Relaxed structures from a DFT study of these cases:
- bulk tetragonal (P42/nmc) HfO2; clamped to the polar phase's lattice in its (100) plane, pseudocubic indices, fourfold axis in the plane along the polar phase's long axis
- bulk fluorite-type CoSi2; stress-free
- a shorted capacitor of tetragonal (P42/nmc) HfO2 (100) between Si-ended CoSi2(001) electrodes; 8 cation planes thick, clamped to the polar phase's lattice, pseudocubic indices, fourfold axis in the plane along the polar phase's long axis, fluorite-type CoSi2 strained to fit the film, abrupt single-domain model

They can include metastable forms, forms that only their symmetry keeps from distorting, and reference structures, such as a clean host or a free molecule. Many lattices were held, and may come from another functional. Learned potentials proposed many of the starting structures, and made any amorphous part.

The film's bulk crystal (HfO2), relaxed in r2SCAN+rVV10 with the lattice of its (001) plane held:
{"group": "Ccce", "origin": 2, "cell": {"a": 5.012, "b": 5.038, "c": 5.221}, "sites": [["Hf", "4b", 0, 0.25, 0.75], ["O", "8h", 0.25, 0, 0.052]]}

A periodic stack of film and electrode (6 Co, 16 Hf, 32 O and 16 Si atoms), relaxed in r2SCAN+rVV10 with its third lattice vector free:
70
Lattice="0 5.0118 0 -5.2214 0 0 -0.0002 2.5068 30.8663" pbc="T T T"
O -1.926 0.69 0.81
O -0.686 3.198 0.808
O -4.55 0.694 1.626
O -3.283 3.199 1.626
Hf -5.046 2.554 2.562
Hf -2.786 5.059 2.563
O -1.245 1.301 3.511
O -1.366 3.807 3.511
O -3.854 1.309 3.942
O -3.979 3.815 3.943
Hf -2.438 2.558 4.891
Hf -0.173 5.064 4.891
O -1.936 0.716 5.86
O -0.676 3.222 5.86
O -4.547 0.715 6.613
O -3.286 3.221 6.613
Hf -5.05 2.557 7.583
Hf -2.784 5.063 7.583
O -1.237 1.304 8.539
O -1.375 3.81 8.539
O -3.848 1.304 8.957
O -3.986 3.81 8.957
Hf -2.439 2.556 9.913
Hf -0.173 5.062 9.913
O -0.675 3.219 10.881
O -1.938 5.725 10.881
O -3.286 3.221 11.636
O -4.548 5.727 11.636
Hf -5.049 2.559 12.605
Hf -2.785 5.065 12.604
O -1.244 1.311 13.551
O -1.369 3.816 13.55
O -3.857 1.303 13.983
O -3.977 3.809 13.983
Hf -2.437 2.556 14.931
Hf -0.177 5.061 14.93
O -0.673 3.201 15.866
O -1.94 5.708 15.867
O -3.297 3.2 16.685
O -4.538 5.705 16.682
Hf -5.051 2.534 17.598
Hf -2.782 5.042 17.598
O -1.266 3.825 18.422
O -1.346 6.331 18.425
Si -3.929 3.784 19.999
Si -3.907 6.29 20
Si -1.32 3.812 20.111
Si -1.296 6.318 20.114
Co -2.595 2.543 21.361
Co -0.02 5.046 21.36
Si -3.917 3.795 22.789
Si -1.307 3.796 22.826
Si -3.918 6.301 22.789
Si -1.306 6.302 22.826
Co 0 2.544 24.18
Co -2.612 5.049 24.18
Si -3.915 3.796 25.535
Si -3.917 6.302 25.535
Si -1.306 3.796 25.571
Si -1.305 6.302 25.569
Co -2.629 2.539 26.998
Co -5.204 5.047 26.998
Si -3.908 3.806 28.244
Si -3.925 6.312 28.246
Si -1.293 3.78 28.358
Si -1.318 6.286 28.358
O -3.955 3.822 29.933
O -3.877 6.328 29.935
Hf -0.17 2.534 30.761
Hf -2.44 5.038 30.761
